Zr6N (P-31m)

This crystal was modelled from Ti6N (P-31m; itself a constructed crystal) by replacing Ti by Zr.

We optimised the atoms and lattice with plane-wave r2SCAN in our DFT code, keeping the symmetry. For comparison we relaxed it with the hybrid HSE06 (our DFT code) and PBEsol (our DFT code).

Computing times, on virtual CPUs of a shared AMD EPYC server
Method | k-points | One run
r2SCAN (our DFT code) | 8×8×8 | 45 s on 1 CPU
PBEsol (our DFT code) | 8×8×8 | 32 s on 1 CPU
SCAN (VASP) | 8×8×8 | not given
r2SCAN-L (VASP) | 8×8×8 | not given
HSE06 (our DFT code) | 7×7×7 | 50 s on 6 CPUs
HSE12s (our DFT code) | 7×7×7 | 47 s on 6 CPUs
One run is the wall time to compute the 7-atom cell from scratch, at fixed geometry with those k-points, plus any analysis of its bands, orbitals and charges, which differs between methods.

The resistivity is only the part that phonons cause in a perfect, ordered crystal, by the Boltzmann equation with harmonic phonons and no thermal expansion. In tests, half of 74 compounds measured 1.1 to 2 times r2SCAN's value, or 1.2 to 2.1 times PBEsol's, in part from their defects. A quarter measured more, carbides often several times as much, and a few about a third less than was computed. With a mean free path under about 3 nm a real metal's resistivity begins to saturate. That is left out, and may be why PBEsol puts titanium's and vanadium's about 25% high. Vanadium's is 60% high in r2SCAN, which makes its coupling too strong. The mean over directions is the inverse of the mean conductivity, and is near a polycrystal's value. HSE06 tends to make a metal's bands too wide and its moments too large, so a GGA is often nearer to measurement.

The crystal is trigonal, P-31m (No. 162), with a = 5.684 Å, c = 5.182 Å. Its sites are N 1a (0, 0, 0); Zr 6k (0, 0.3255, 0.249).

Property | Method and value
Formation energy (eV/atom) | r2SCAN gives −0.587, HSE06 gives −0.577, PBEsol gives −0.568
Volume per atom (Å³) | r2SCAN gives 20.71, HSE06 gives 20.61, PBEsol gives 19.93
Resistivity from phonons at 300 K (mean over directions), in μΩ cm | r2SCAN gives 92.4, PBEsol gives 95.6
Bulk modulus (GPa) | PBEsol gives 115

It has no band gap in r2SCAN, and the states at the Fermi level are mainly Zr d. It has none in HSE06 or HSE12s either.

At 0 K, r2SCAN finds no imaginary vibration in a supercell of 84 atoms.